Relaxed crystal structures

LaTh3Te4 (P4/mmm), relaxed in r2SCAN+rVV10:
{"group": "P4/mmm", "cell": {"a": 3.859, "c": 15.469}, "sites": [["La", "1a", 0, 0, 0], ["Th", "2g", 0, 0, 0.2514], ["Th", "1b", 0, 0, 0.5], ["Te", "2h", 0.5, 0.5, 0.13], ["Te", "2h", 0.5, 0.5, 0.3759]]}

LaY5Te4 (R-3m), relaxed in r2SCAN+rVV10:
{"group": "R-3m", "cell": {"a": 4.135, "c": 63.448}, "sites": [["La", "3a", 0, 0, 0], ["Y", "6c", 0, 0, 0.2874], ["Y", "6c", 0, 0, 0.1066], ["Y", "3b", 0, 0, 0.5], ["Te", "6c", 0, 0, 0.4102], ["Te", "6c", 0, 0, 0.1967]]}
